Relaxed structures from a DFT study of these cases:
- an O vacancy with added N near the interface of amorphous HfO2 on amorphous In2O3
- an O vacancy near the interface of amorphous HfO2 on amorphous In2O3

They can include metastable forms and reference structures, such as a clean host or a free molecule. Learned potentials proposed many of the starting structures, and made any amorphous part.

A periodic cell (Hf40In52NO157, charge +1, net moment 2 μB), relaxed in r2SCAN:
250
Lattice="11 0 0 0 11 0 0 0 26.2338" pbc="T T T"
O 10.898 9.522 0.023
O 9.534 7.168 0.23
Hf 7.723 8.228 0.189
O 5.887 9.518 0.213
Hf 5.556 5.528 0.316
O 0.038 4.632 0.423
In 9.861 0.276 0.615
O 1.092 0.848 0.588
In 1.839 5.774 0.578
O 3.918 6.546 0.606
O 7.753 0.92 0.747
O 2.746 3.732 1.008
O 2.852 9.673 1.139
In 5.752 0.377 1.372
In 0.794 2.954 1.429
O 3.798 1.304 1.596
In 4.436 8.368 1.557
O 6.545 7.323 1.736
O 8.693 9.354 1.664
O 9.932 2.029 1.885
In 10.707 8.341 1.921
In 7.948 2.895 2.036
O 5.614 4.638 2.083
O 1.478 7.244 2.141
In 2.154 0.152 2.462
O 6.123 2.033 2.65
In 4.214 3.103 2.688
O 1.018 4.737 2.947
O 8.292 4.771 2.96
O 5.605 10.076 3.105
O 0.231 10.169 3.079
O 1.381 1.947 3.3
In 7.457 9.058 3.292
In 6.534 5.923 3.454
O 4.289 7.475 3.5
In 10.161 5.324 3.638
In 2.393 6.43 3.821
O 9.964 7.446 3.758
In 10.303 1.428 3.895
O 8.278 2.029 4.09
O 3.534 4.512 4.186
In 6.359 0.908 4.517
O 2.699 10.504 4.485
O 4.336 1.99 4.609
O 7.105 7.543 4.616
In 1.626 3.582 4.671
O 7.942 10.415 4.79
O 10.475 3.399 4.86
In 4.282 9.005 4.972
In 0.832 9.553 5.041
O 6.441 4.887 5.364
O 2.287 8.018 5.364
In 8.315 3.517 5.588
O 1.327 5.562 5.613
O 10.723 0.435 5.656
O 9.223 5.446 5.698
In 8.942 7.476 5.69
In 4.832 3.606 5.829
O 5.12 10.724 6.03
In 3.224 0.826 6.083
O 6.726 2.277 6.247
O 1.898 2.52 6.452
O 10.365 8.847 6.462
In 8.997 10.515 6.55
O 4.679 7.875 6.8
In 10.804 4.853 6.977
In 6.066 6.203 7.033
In 2.648 6.677 7.048
O 4.199 5.101 7.223
O 7.58 7.684 7.318
In 0.339 1.515 7.468
O 4.288 2.21 7.516
O 9.697 3.025 7.492
O 1.83 10.813 7.511
In 6.015 1.043 7.762
O 7.402 10.434 7.882
O 1.572 4.911 8.193
In 5.847 8.985 8.242
O 10.188 6.409 8.264
O 10.075 0.062 8.355
O 7.38 4.875 8.421
In 3.03 3.528 8.512
O 1.718 7.653 8.625
In 0.298 9.168 8.55
O 4.609 10.704 8.887
In 8.377 6.908 9.111
O 5.893 7.006 9.247
O 1.53 2.092 9.303
In 8.643 3.282 9.347
In 2.611 0.211 9.472
O 7.052 1.512 9.587
In 0.722 6.003 9.73
O 9.503 8.784 9.684
In 8.536 10.771 9.863
In 5.974 4.886 9.995
O 10.283 4.393 10.143
O 4.112 4.11 10.176
O 6.541 9.527 10.35
O 1.268 9.944 10.41
In 5.532 0.354 10.75
O 9.5 1.698 10.833
In 0.396 2.863 10.933
O 7.529 3.935 11.061
O 3.592 0.899 11.228
O 8.019 6.99 11.189
O 3.57 7.336 11.33
In 5.717 7.784 11.3
O 0.464 7.148 11.435
O 1.645 4.679 11.477
In 9.644 8.245 11.775
In 1.986 8.593 11.834
O 5.765 5.761 11.936
In 3.644 5.314 11.966
O 8.82 10.226 12.04
In 7.903 2.32 12.273
O 6.497 0.823 12.476
O 0.956 1.831 12.696
In 7.815 5.52 12.768
In 3.144 2.046 12.876
N 9.648 4.2 12.879
In 0.336 5.566 12.947
In 10.466 0.172 13.011
O 4.28 3.679 13.176
O 5.771 8.702 13.192
O 0.132 9.191 13.193
O 9.557 6.868 13.444
O 3.048 9.13 13.533
In 7.215 10.127 13.505
O 9.276 1.779 13.836
O 7.036 3.416 13.98
O 4.028 6.11 14.227
O 1.395 4.12 14.289
O 3.616 1.024 14.588
O 6.927 5.925 14.627
O 0.933 6.66 14.607
Hf 0.126 2.676 14.694
Hf 4.42 8.155 14.747
Hf 5.34 4.402 14.792
In 2.154 10.474 14.822
O 8.712 9.288 14.867
O 0.429 0.592 14.953
Hf 10.45 8.053 15.029
O 6.942 0.479 15.183
Hf 7.912 2.37 15.549
O 9.648 3.77 15.576
Hf 2.404 5.581 15.553
O 6.076 8.417 15.817
O 1.095 8.93 15.773
O 3.54 3.924 15.931
O 3.807 9.831 16.073
Hf 4.889 0.706 16.196
O 5.879 2.728 16.219
O 9.349 6.663 16.29
O 3.27 7.279 16.339
Hf 7.187 6.937 16.4
O 9.169 1.074 16.509
O 0.891 2.443 16.571
Hf 8.147 10.291 16.607
O 5.663 5.49 16.681
O 10.134 9.819 17.141
Hf 9.402 4.85 17.278
O 8.008 3.37 17.406
O 1.661 5.126 17.364
Hf 2.25 8.633 17.415
O 6.197 10.755 17.444
Hf 0.043 0.777 17.474
O 3.675 1.288 17.626
Hf 2.547 3.193 17.663
O 7.917 8.499 17.72
O 1.622 10.544 17.85
Hf 6.212 4.122 17.97
O 7.656 5.734 18.202
O 0.641 7.594 18.162
O 4.371 3.571 18.539
O 10.575 4.523 18.8
Hf 9.94 8.693 18.842
O 8.363 10.571 18.834
O 1.48 1.755 18.962
O 10.066 1.624 19.06
Hf 6.524 9.763 19.135
O 3.18 9.117 19.22
Hf 2.927 0.241 19.394
Hf 1.182 5.905 19.392
O 5.845 7.904 19.362
O 2.108 3.977 19.638
O 3.127 6.34 19.568
O 9.05 7.256 19.909
O 4.958 10.83 19.904
O 6.132 4.556 20.055
Hf 0.226 3.006 20.152
Hf 7.146 6.476 20.213
O 10.474 9.98 20.252
Hf 8.9 0.695 20.457
Hf 4.083 3.759 20.523
Hf 4.028 7.723 20.517
O 7.183 1.881 20.61
O 0.498 7.497 20.667
O 3.66 1.796 20.78
O 7.153 10.302 21.077
O 0.281 4.989 21.194
O 1.924 10.823 21.204
O 9.567 2.569 21.348
O 8.419 5.204 21.298
O 5.488 6.718 21.523
Hf 5.612 0.856 21.557
Hf 0.851 9.172 21.749
Hf 7.444 3.561 21.846
Hf 9.884 6.603 21.854
O 1.083 2.549 22.003
O 3.187 4.794 21.992
O 7.804 7.662 21.991
O 2.785 8.116 22.042
O 5.359 2.939 22.148
O 9.31 0.193 22.384
O 10.018 8.597 22.646
O 4.247 10.987 22.729
Hf 2.457 1.123 22.841
Hf 8.043 9.622 22.885
Hf 1.305 4.511 23.044
O 6.468 4.833 23.226
O 0.627 6.518 23.247
Hf 10.224 1.859 23.295
Hf 6.524 6.847 23.397
O 6.774 0.377 23.515
O 8.194 2.805 23.504
Hf 4.44 4.451 23.619
O 6.183 8.875 23.653
O 0.796 0.659 23.802
O 2.991 2.875 23.832
O 1.177 9.097 23.822
O 9.168 6.355 23.889
O 10.732 3.736 24.018
O 4.59 6.481 24.002
Hf 2.651 7.368 24.007
O 2.506 5.291 24.523
Hf 5.044 10.353 24.534
Hf 10.493 7.936 24.686
O 8.614 9.093 24.806
O 3.132 0.461 24.879
O 3.557 8.958 24.89
O 9.372 1.182 25.028
Hf 7.447 1.833 25.114
In 9.418 4.869 25.39
O 4.975 3.933 25.514
O 6.891 6.615 25.464
O 5.494 1.185 25.586
O 1.328 7.466 25.623
Hf 1.831 10.077 25.609
In 3.545 2.273 25.886
O 7.863 3.649 26.182

A periodic cell (Hf40In52NO157, charge +3, net moment 2 μB), relaxed in r2SCAN:
250
Lattice="11 0 0 0 11 0 0 0 26.2338" pbc="T T T"
O 10.904 9.525 0.007
O 9.546 7.17 0.216
Hf 7.736 8.24 0.166
O 5.893 9.514 0.207
Hf 5.61 5.484 0.302
O 0.045 4.636 0.435
In 1.867 5.76 0.509
In 9.86 0.28 0.599
O 1.096 0.835 0.597
O 3.964 6.507 0.579
O 7.744 0.944 0.733
O 2.744 3.727 1.014
O 2.855 9.648 1.143
In 5.745 0.371 1.36
In 0.793 2.951 1.444
In 4.446 8.341 1.496
O 3.787 1.289 1.587
O 8.711 9.377 1.631
O 6.595 7.323 1.735
O 9.941 2.026 1.883
In 10.72 8.32 1.884
In 7.943 2.867 2.016
O 5.619 4.619 2.082
O 1.474 7.184 2.115
In 2.154 0.133 2.462
O 6.105 2.028 2.644
In 4.202 3.082 2.688
O 0.981 4.692 2.998
O 0.244 10.123 3.081
O 5.619 10.061 3.107
O 8.229 4.662 3.2
In 7.479 9.027 3.248
O 1.373 1.919 3.328
In 6.373 5.978 3.464
O 4.342 7.391 3.452
In 10.159 5.336 3.68
O 9.903 7.437 3.716
In 2.405 6.363 3.773
In 10.306 1.381 3.897
O 8.273 1.908 4.025
O 3.507 4.476 4.198
In 6.368 0.855 4.479
O 2.717 10.443 4.48
O 4.332 1.951 4.606
O 7.04 7.565 4.625
In 1.584 3.546 4.712
O 7.957 10.336 4.792
O 10.412 3.348 4.934
In 4.325 8.952 4.919
In 0.846 9.483 5.023
In 8.211 3.605 5.293
O 6.366 4.899 5.342
O 2.316 7.943 5.293
In 8.88 7.484 5.644
O 10.757 0.386 5.664
O 1.282 5.514 5.656
In 4.821 3.553 5.834
O 9.226 5.463 5.784
O 5.133 10.686 6.008
In 3.222 0.782 6.056
O 6.762 2.286 6.204
O 1.921 2.487 6.484
O 10.377 8.766 6.469
In 9.031 10.472 6.523
O 4.689 7.819 6.762
In 6.062 6.143 7.049
In 2.66 6.617 6.982
In 10.78 4.814 7.054
O 4.185 5.044 7.238
O 7.605 7.597 7.357
In 0.351 1.475 7.488
O 4.312 2.15 7.526
O 1.832 10.772 7.509
In 6.034 0.961 7.658
O 9.875 3.008 7.752
O 7.42 10.349 7.837
In 5.854 8.927 8.197
O 1.576 4.873 8.267
O 10.07 0.01 8.364
O 7.291 4.815 8.419
In 3.035 3.478 8.492
O 1.697 7.639 8.516
In 0.323 9.193 8.54
O 10.159 5.984 8.698
O 4.644 10.645 8.847
In 8.442 3.121 9.242
In 8.369 6.854 9.163
O 1.569 2.031 9.328
O 5.843 6.98 9.253
In 2.667 0.147 9.439
O 7.092 1.404 9.503
O 9.542 8.697 9.689
In 0.968 6.106 9.799
In 8.525 10.642 9.82
In 5.89 4.869 10.002
O 4.028 4.086 10.218
O 6.555 9.49 10.336
O 1.323 9.89 10.374
In 5.568 0.33 10.688
O 9.543 1.883 10.747
O 9.906 4.562 10.945
In 0.499 2.667 10.992
O 7.42 3.839 10.975
O 3.632 0.831 11.201
O 7.978 7.003 11.233
O 3.448 7.272 11.294
In 5.626 7.771 11.261
O 1.483 4.635 11.445
O 0.472 7.163 11.509
In 9.626 8.244 11.818
O 5.707 5.764 11.938
In 1.969 8.645 11.905
In 3.576 5.279 12.002
O 8.803 10.251 12.002
N 9.652 4.423 12.156
In 7.935 2.331 12.254
O 6.484 0.872 12.432
O 1.071 1.843 12.826
In 3.247 1.992 12.838
In 7.699 5.651 12.858
In 0.283 5.696 13.072
O 5.744 8.68 13.141
O 4.282 3.681 13.197
O 0.159 9.154 13.261
O 9.505 6.91 13.524
In 7.12 10.149 13.457
In 10.203 10.97 13.462
O 3.095 9.145 13.556
O 9.33 1.852 13.821
O 7.164 3.572 13.925
O 3.988 6.136 14.224
O 1.312 4.239 14.269
O 3.661 1.031 14.586
Hf 0.195 2.674 14.713
O 6.805 6.012 14.681
O 8.827 9.554 14.714
Hf 5.311 4.439 14.818
O 0.865 6.713 14.774
Hf 4.459 8.189 14.778
In 2.212 10.512 14.84
O 6.938 0.529 15.14
O 0.448 0.586 15.099
Hf 10.465 8.154 15.187
Hf 7.945 2.419 15.518
O 9.689 3.814 15.518
Hf 2.404 5.637 15.595
O 6.207 8.544 15.729
O 1.19 8.979 15.787
O 3.515 3.952 15.916
O 5.899 2.784 16.15
O 3.872 9.853 16.085
Hf 4.912 0.739 16.207
O 9.265 6.714 16.302
O 3.329 7.306 16.367
O 9.166 1.077 16.489
Hf 7.144 6.972 16.48
O 0.908 2.482 16.587
Hf 8.109 10.317 16.573
O 5.628 5.514 16.738
O 10.098 9.688 16.993
Hf 9.417 4.879 17.251
O 8.029 3.404 17.357
O 1.675 5.151 17.385
Hf 0.064 0.798 17.459
Hf 2.27 8.635 17.46
O 6.237 10.838 17.459
O 3.662 1.304 17.609
Hf 2.563 3.221 17.689
O 7.866 8.536 17.716
O 1.579 10.534 17.897
Hf 6.236 4.137 17.991
O 0.629 7.608 18.126
O 7.668 5.738 18.221
O 4.396 3.565 18.536
O 10.577 4.551 18.778
Hf 9.927 8.729 18.836
O 8.433 10.567 18.791
O 1.488 1.784 18.949
O 10.072 1.658 19.033
Hf 6.552 9.791 19.137
O 3.208 9.166 19.224
O 5.853 7.936 19.341
Hf 2.937 0.27 19.409
Hf 1.181 5.931 19.394
O 3.113 6.414 19.516
O 2.128 4.006 19.642
O 9.041 7.307 19.894
O 4.981 10.857 19.897
Hf 0.229 3.032 20.145
O 6.136 4.574 20.058
Hf 7.149 6.502 20.225
O 10.489 10.014 20.234
Hf 8.922 0.716 20.442
Hf 4.101 3.766 20.527
Hf 4.037 7.753 20.508
O 7.197 1.9 20.591
O 0.493 7.525 20.644
O 3.666 1.811 20.778
O 7.194 10.322 21.049
O 0.285 5.008 21.181
O 1.927 10.848 21.198
O 9.574 2.587 21.337
O 8.435 5.223 21.275
O 5.492 6.749 21.506
Hf 5.63 0.877 21.557
Hf 0.858 9.195 21.738
Hf 7.461 3.581 21.836
Hf 9.891 6.623 21.849
O 1.09 2.57 21.99
O 3.202 4.817 21.979
O 7.812 7.672 21.99
O 2.786 8.143 22.022
O 5.372 2.951 22.142
O 9.322 0.216 22.371
O 10.026 8.617 22.631
O 4.253 0.004 22.718
Hf 2.457 1.139 22.84
Hf 8.061 9.641 22.876
Hf 1.313 4.523 23.031
O 6.472 4.858 23.203
O 0.648 6.539 23.224
Hf 10.228 1.879 23.293
Hf 6.517 6.87 23.392
O 6.783 0.404 23.495
O 8.201 2.843 23.507
Hf 4.447 4.464 23.609
O 6.195 8.902 23.636
O 0.793 0.684 23.797
O 2.994 2.892 23.821
O 1.188 9.119 23.808
O 9.195 6.368 23.88
O 10.745 3.757 24.013
O 4.586 6.496 23.97
Hf 2.659 7.386 23.982
O 2.51 5.304 24.519
Hf 5.044 10.367 24.516
Hf 10.508 7.952 24.669
O 8.629 9.109 24.79
O 3.128 0.465 24.869
O 3.571 8.963 24.885
O 9.363 1.205 25.022
Hf 7.438 1.854 25.1
In 9.436 4.884 25.385
O 6.898 6.628 25.448
O 4.988 3.917 25.495
O 5.492 1.184 25.575
O 1.345 7.486 25.608
Hf 1.839 10.074 25.611
In 3.539 2.272 25.879
O 7.844 3.699 26.202

A periodic cell (Hf40In52NO157, charge +4, net moment 1 μB), relaxed in r2SCAN:
250
Lattice="11 0 0 0 11 0 0 0 26.2338" pbc="T T T"
O 7.662 3.756 0.033
Hf 7.689 8.208 0.193
O 5.88 9.491 0.17
Hf 5.681 5.417 0.376
In 1.896 5.681 0.42
O 9.51 7.189 0.4
In 9.76 0.25 0.507
O 1.101 0.807 0.624
O 10.736 4.648 0.566
O 3.986 6.439 0.575
O 7.65 0.979 0.678
O 2.558 3.706 1.008
O 2.748 9.563 1.201
In 5.729 0.317 1.403
In 4.443 8.305 1.48
O 3.774 1.311 1.637
In 0.679 2.907 1.566
O 8.633 9.522 1.569
O 6.578 7.206 1.694
O 9.85 1.903 1.816
In 10.732 8.51 1.868
In 7.9 2.883 2.024
O 1.114 6.868 2.117
O 5.593 4.544 2.176
In 10.025 5.681 2.359
In 2.165 0.146 2.506
O 6.159 1.901 2.729
In 4.233 3.013 2.782
O 5.51 9.784 2.944
O 8.235 4.781 3.113
O 0.256 10.125 3.138
O 0.535 4.475 3.157
In 7.523 9.071 3.261
O 1.183 1.829 3.419
O 4.228 7.223 3.394
O 9.623 7.519 3.44
In 6.196 6.066 3.535
In 10.147 1.002 3.764
In 2.205 6.245 3.803
O 8.434 2.139 4.013
O 3.3 4.351 4.156
O 2.821 10.504 4.495
O 7.023 7.648 4.633
O 8.114 10.567 4.634
In 6.52 1.027 4.678
O 4.496 1.923 4.702
In 1.345 3.487 4.803
In 4.33 8.883 4.765
In 8.327 3.86 5.15
O 2.269 7.948 5.14
In 0.979 9.617 5.165
O 6.159 5.075 5.424
In 8.981 7.471 5.479
O 10.696 0.309 5.62
O 1.258 5.514 5.733
In 4.658 3.639 5.842
O 10.483 3.095 5.901
O 5.292 10.504 5.939
O 6.899 2.587 6.106
In 3.51 0.721 6.204
O 8.935 5.547 6.155
O 2.21 2.451 6.432
O 10.464 8.733 6.399
In 8.944 10.449 6.608
O 4.616 7.805 6.651
In 2.62 6.75 6.888
In 10.65 4.813 7.117
O 7.854 8.631 7.101
In 0.404 1.542 7.195
O 3.944 5.082 7.279
In 5.83 6.071 7.277
O 1.906 10.695 7.371
O 4.569 2.289 7.655
In 5.839 9.398 7.731
O 7.461 0.244 8.024
In 6.711 2.251 8.108
O 10.204 0.121 8.287
O 1.302 4.677 8.426
O 1.582 7.596 8.45
In 0.441 9.323 8.422
In 2.998 3.494 8.493
O 9.654 3.255 8.6
O 6.812 4.475 8.677
O 9.839 6.193 8.651
O 6.187 7.37 8.846
In 8.291 7.644 8.9
O 4.497 10.462 8.954
O 1.526 1.963 9.074
In 2.632 0.209 9.477
In 0.74 6.128 9.697
O 9.737 8.907 9.685
In 8.749 4.758 9.788
In 8.638 10.76 9.819
O 6.799 9.554 10.124
O 6.496 2.05 10.206
In 10.873 2.62 10.185
O 3.747 4.166 10.353
O 1.266 9.95 10.39
In 5.805 4.056 10.548
In 5.548 0.196 10.651
O 8.262 6.785 10.888
In 5.687 7.873 10.928
O 9.413 1.3 11.033
O 10.686 4.562 11.009
O 3.618 7.444 11.056
O 3.646 0.768 11.254
O 0.645 7.062 11.477
O 7.822 4.08 11.551
O 5.812 5.889 11.641
In 9.754 8.111 11.709
In 2.042 8.613 11.782
O 0.947 1.733 11.856
In 3.742 5.556 12.057
O 8.742 9.94 12.064
In 7.771 2.141 12.298
O 6.374 0.61 12.546
In 10.403 0.077 12.654
N 1.541 2.567 12.673
In 3.723 2.018 12.848
In 7.633 5.841 12.786
In 0.172 5.415 12.922
O 4.766 3.742 12.951
O 5.925 8.458 13.017
O 0.129 9.037 13.141
O 2.177 5.303 13.283
O 9.51 6.72 13.352
O 0.647 3.209 13.483
O 3.159 8.999 13.471
In 7.247 9.975 13.576
O 9.141 1.559 13.834
O 7.083 3.314 14.084
O 0.678 0.547 14.223
O 4.358 6.106 14.264
O 3.778 0.927 14.563
O 7.008 5.844 14.736
Hf 4.566 8.104 14.663
In 2.26 10.399 14.689
Hf 5.428 4.361 14.86
O 0.558 6.252 14.946
Hf 10.777 2.136 15.036
Hf 10.478 7.97 14.993
O 8.762 9.203 14.962
O 6.991 0.415 15.289
Hf 2.461 5.61 15.371
O 9.65 3.742 15.538
Hf 7.84 2.289 15.588
O 3.46 3.841 15.706
O 6.201 8.449 15.726
O 1.085 8.942 15.696
O 3.804 9.774 16.063
O 3.274 7.255 16.175
Hf 4.908 0.637 16.257
O 5.851 2.665 16.293
O 9.462 1.055 16.375
O 9.259 6.674 16.351
Hf 7.195 6.939 16.512
O 0.983 2.044 16.623
O 5.673 5.44 16.743
Hf 8.193 10.233 16.674
Hf 9.403 4.821 17.229
O 1.754 5.013 17.268
Hf 2.343 8.651 17.323
O 10.148 9.786 17.295
O 8.024 3.312 17.413
O 6.132 10.59 17.445
Hf 2.551 3.133 17.606
O 3.671 1.23 17.666
Hf 0.008 0.634 17.846
O 7.936 8.517 17.817
O 1.649 10.47 17.929
Hf 6.238 4.072 18.03
O 0.763 7.506 18.047
O 7.671 5.683 18.254
O 4.349 3.558 18.494
O 10.612 4.533 18.736
O 8.244 10.855 18.755
Hf 10.129 8.52 18.893
O 1.444 1.677 19.103
O 9.976 1.769 19.14
O 3.249 9.057 19.152
Hf 6.555 9.754 19.174
Hf 1.25 5.848 19.276
O 5.864 7.875 19.345
Hf 2.962 0.202 19.427
O 2.101 3.925 19.593
O 3.19 6.242 19.57
O 9.028 7.25 19.95
O 4.971 10.786 19.959
O 6.101 4.532 20.086
O 10.505 10.035 20.124
Hf 0.208 3.038 20.194
Hf 7.134 6.457 20.232
Hf 8.829 0.75 20.487
Hf 4.063 3.768 20.496
O 0.461 7.539 20.523
Hf 4.029 7.695 20.48
O 7.15 1.929 20.675
O 3.693 1.794 20.778
O 7.202 10.318 21.09
O 0.29 4.996 21.164
O 1.939 10.795 21.233
O 8.417 5.19 21.317
O 9.533 2.595 21.444
O 5.476 6.717 21.501
Hf 5.589 0.879 21.588
Hf 0.865 9.162 21.738
Hf 9.893 6.586 21.83
Hf 7.43 3.59 21.924
O 1.075 2.54 22.012
O 3.168 4.766 21.993
O 7.794 7.636 22.037
O 2.751 8.124 21.989
O 5.339 2.953 22.213
O 9.332 0.173 22.383
O 10.02 8.573 22.613
O 4.226 0.001 22.751
Hf 2.441 1.121 22.861
Hf 8.069 9.599 22.88
Hf 1.317 4.499 23.016
O 0.683 6.543 23.159
Hf 10.226 1.838 23.313
O 6.435 4.879 23.254
Hf 6.411 6.905 23.391
O 6.763 0.464 23.521
Hf 4.421 4.44 23.63
O 6.167 8.943 23.613
O 8.241 3.017 23.66
O 0.778 0.648 23.825
O 2.958 2.875 23.844
O 1.154 9.083 23.823
O 9.281 6.303 23.922
O 4.494 6.508 23.898
Hf 2.613 7.383 23.964
O 10.832 3.679 24.096
O 2.468 5.287 24.533
Hf 5.001 10.36 24.548
Hf 10.488 7.889 24.68
O 8.617 9.014 24.791
O 3.094 0.456 24.894
O 3.525 8.954 24.911
O 9.271 1.184 24.983
Hf 7.325 1.835 25.092
In 9.287 4.655 25.208
O 6.854 6.623 25.418
O 4.908 3.919 25.538
O 5.403 1.169 25.613
O 1.293 7.418 25.624
Hf 1.81 10.082 25.629
In 3.453 2.272 25.914
O 10.867 9.525 26.202

A periodic cell (Hf40In52NO157, charge +3), relaxed in r2SCAN:
250
Lattice="11 0 0 0 11 0 0 0 26.2338" pbc="T T T"
O 7.677 3.751 0.033
Hf 7.7 8.208 0.178
O 5.89 9.504 0.163
Hf 5.668 5.426 0.367
In 1.891 5.674 0.434
O 9.516 7.191 0.396
In 9.764 0.249 0.494
O 1.128 0.81 0.627
O 10.745 4.655 0.575
O 3.977 6.449 0.582
O 7.65 0.988 0.668
O 2.545 3.705 1.024
O 2.752 9.562 1.221
In 5.734 0.344 1.391
In 4.463 8.322 1.47
O 8.654 9.541 1.539
O 3.786 1.324 1.632
In 0.665 2.913 1.611
O 6.58 7.221 1.675
O 9.854 1.871 1.824
In 10.76 8.539 1.913
In 7.926 2.897 2.041
O 5.593 4.561 2.168
O 1.107 6.848 2.161
In 10.028 5.7 2.367
In 2.175 0.159 2.523
O 6.184 1.914 2.734
In 4.234 3.029 2.779
O 5.527 9.82 2.92
O 8.226 4.817 3.121
O 0.433 4.419 3.205
In 7.538 9.129 3.223
O 0.287 10.133 3.214
O 1.192 1.835 3.441
O 4.27 7.26 3.391
O 9.568 7.551 3.402
In 6.258 6.089 3.508
In 10.142 0.963 3.789
In 2.297 6.329 3.818
O 8.48 2.19 4.029
O 3.286 4.371 4.14
O 2.894 10.567 4.477
O 6.971 7.738 4.605
O 8.207 10.594 4.599
In 6.553 1.06 4.679
O 4.486 1.973 4.69
In 1.34 3.487 4.837
In 4.411 8.946 4.762
In 8.408 3.91 5.189
O 2.353 8.041 5.155
In 1.087 9.762 5.316
O 6.198 5.123 5.397
In 8.935 7.597 5.44
O 10.728 0.478 5.712
O 1.408 5.599 5.691
In 4.7 3.697 5.804
O 5.369 10.566 5.916
O 10.444 3.359 5.992
O 6.92 2.63 6.08
O 8.931 5.69 6.141
In 3.514 0.76 6.216
O 10.507 8.759 6.363
O 2.086 2.41 6.509
In 9.034 10.46 6.614
O 4.703 7.878 6.666
In 2.753 6.88 6.9
In 10.797 5.221 6.98
O 7.912 8.632 7.119
In 5.894 6.1 7.239
O 3.981 5.129 7.264
O 2.02 10.497 7.318
In 0.164 1.816 7.4
O 4.55 2.31 7.541
In 5.939 9.455 7.758
O 7.529 0.227 7.957
In 6.633 2.134 8.04
O 10.272 0.05 8.307
In 2.974 3.475 8.439
O 1.196 4.538 8.392
O 1.474 7.423 8.403
O 6.922 4.388 8.543
In 0.443 9.239 8.466
O 9.834 6.105 8.717
O 9.782 2.784 8.789
O 6.243 7.323 8.836
O 4.59 10.681 8.826
In 8.333 7.571 8.926
O 1.575 1.928 9.219
In 2.67 0.159 9.382
In 8.841 4.453 9.562
O 9.687 8.928 9.707
In 0.898 5.937 9.844
In 8.687 10.831 9.813
O 6.616 1.948 10.143
O 6.773 9.602 10.055
O 3.944 3.938 10.215
O 1.352 9.894 10.313
In 5.929 4.028 10.413
In 0.079 2.608 10.516
In 5.531 0.189 10.678
O 10.416 4.546 11.003
O 8.017 7.027 11.016
O 3.725 7.448 11.008
In 5.84 7.804 10.965
O 9.566 1.204 11.197
O 3.576 0.633 11.286
O 7.832 4.02 11.418
O 0.505 7.254 11.376
O 1.863 4.99 11.524
O 5.808 5.773 11.636
In 9.641 8.162 11.741
In 2.115 8.568 11.686
In 3.761 5.455 11.927
O 8.579 9.956 12.159
In 7.784 2.131 12.29
O 6.306 0.684 12.576
O 0.606 2.3 12.617
In 7.685 5.7 12.741
In 3.691 1.96 12.814
In 0.254 5.491 12.752
In 10.206 0.018 12.935
O 4.67 3.707 13.008
O 5.751 8.514 13.023
O 10.996 9.052 13.21
O 9.514 6.635 13.337
N 1.684 2.666 13.473
O 3.009 8.936 13.502
In 7.084 9.964 13.638
O 9.164 1.713 13.876
O 7.133 3.428 14.049
O 1.267 3.969 14.03
O 4.008 6.03 14.127
O 3.789 0.831 14.53
O 0.442 0.392 14.573
O 6.818 5.971 14.594
O 0.834 6.41 14.591
Hf 4.451 8.034 14.642
In 2.187 10.389 14.713
Hf 0.01 2.373 14.767
Hf 5.399 4.358 14.811
Hf 10.466 7.954 14.925
O 8.701 9.149 15.004
O 6.993 0.443 15.259
Hf 2.401 5.534 15.515
Hf 7.927 2.331 15.569
O 9.693 3.743 15.585
O 6.09 8.43 15.708
O 1.047 8.859 15.747
O 3.494 3.834 15.799
O 3.746 9.728 16.057
Hf 4.917 0.646 16.213
O 5.868 2.685 16.231
O 9.293 6.609 16.259
O 3.279 7.173 16.266
O 9.358 1.067 16.424
Hf 7.206 6.976 16.419
O 0.99 2.164 16.532
O 5.684 5.471 16.678
Hf 8.209 10.282 16.675
Hf 9.399 4.812 17.258
O 1.68 5.013 17.315
Hf 2.328 8.633 17.328
O 10.146 9.836 17.331
O 8.012 3.329 17.426
O 6.132 10.596 17.415
O 3.675 1.228 17.635
Hf 2.554 3.1 17.633
Hf 0.035 0.714 17.666
O 7.929 8.504 17.779
O 1.628 10.472 17.913
Hf 6.218 4.101 17.977
O 0.733 7.497 18.102
O 7.651 5.718 18.207
O 4.356 3.556 18.503
O 10.594 4.511 18.781
O 8.225 10.794 18.792
Hf 10.109 8.555 18.906
O 1.47 1.712 19.012
O 10.032 1.672 19.128
Hf 6.527 9.747 19.149
O 3.226 9.058 19.174
Hf 1.218 5.855 19.345
Hf 2.943 0.194 19.405
O 5.848 7.873 19.359
O 2.103 3.93 19.622
O 3.167 6.248 19.585
O 9.044 7.22 19.933
O 4.958 10.805 19.925
O 6.119 4.531 20.057
Hf 0.214 3.012 20.177
Hf 7.139 6.451 20.199
O 10.445 9.973 20.246
Hf 8.847 0.709 20.48
Hf 4.07 3.767 20.501
Hf 4.022 7.691 20.494
O 0.466 7.527 20.579
O 7.161 1.905 20.679
O 3.677 1.792 20.774
O 7.163 10.298 21.097
O 0.28 4.987 21.187
O 1.921 10.799 21.212
O 8.405 5.192 21.324
O 9.541 2.579 21.412
O 5.479 6.691 21.497
Hf 5.587 0.866 21.565
Hf 9.882 6.588 21.846
Hf 0.848 9.164 21.763
Hf 7.426 3.578 21.904
O 1.075 2.537 22.006
O 3.169 4.764 22.002
O 7.799 7.636 22.024
O 2.76 8.123 22.014
O 5.337 2.949 22.193
O 9.301 0.178 22.403
O 10.018 8.564 22.65
O 4.226 10.986 22.737
Hf 2.442 1.114 22.846
Hf 8.055 9.593 22.879
Hf 1.316 4.494 23.024
O 0.676 6.53 23.192
Hf 10.224 1.837 23.297
O 6.433 4.855 23.266
Hf 6.423 6.883 23.375
O 6.756 0.444 23.531
O 8.24 2.997 23.635
Hf 4.42 4.431 23.635
O 6.169 8.919 23.623
O 0.773 0.637 23.795
O 2.952 2.866 23.845
O 1.159 9.075 23.848
O 9.265 6.301 23.931
O 4.503 6.495 23.908
Hf 2.621 7.377 23.982
O 10.826 3.674 24.097
O 2.472 5.278 24.543
Hf 5.009 10.361 24.541
Hf 10.492 7.883 24.701
O 8.629 9.03 24.797
O 3.093 0.446 24.881
O 3.536 8.945 24.93
O 9.281 1.2 24.984
Hf 7.327 1.836 25.085
In 9.296 4.655 25.217
O 6.856 6.62 25.412
O 4.894 3.917 25.549
O 5.397 1.178 25.6
O 1.303 7.413 25.648
Hf 1.826 10.073 25.648
In 3.426 2.264 25.918
O 10.886 9.521 26.23
